Relaxed crystal structures

ScB4 (P4/mbm), relaxed in r2SCAN:
{"group": "P4/mbm", "cell": {"a": 6.933, "c": 3.905}, "sites": [["Sc", "4g", 0.1791, 0.6791, 0], ["B", "4e", 0, 0, 0.2021], ["B", "4h", 0.4142, 0.9142, 0.5], ["B", "8j", 0.0378, 0.1783, 0.5]]}

NbCoB3 (Cmcm), relaxed in r2SCAN:
{"group": "Cmcm", "cell": {"a": 3.184, "b": 17.766, "c": 3.06}, "sites": [["Nb", "4c", 0, 0.077, 0.25], ["Co", "4c", 0, 0.7945, 0.25], ["B", "4c", 0, 0.3697, 0.25], ["B", "4c", 0, 0.4743, 0.25], ["B", "4c", 0, 0.6827, 0.25]]}
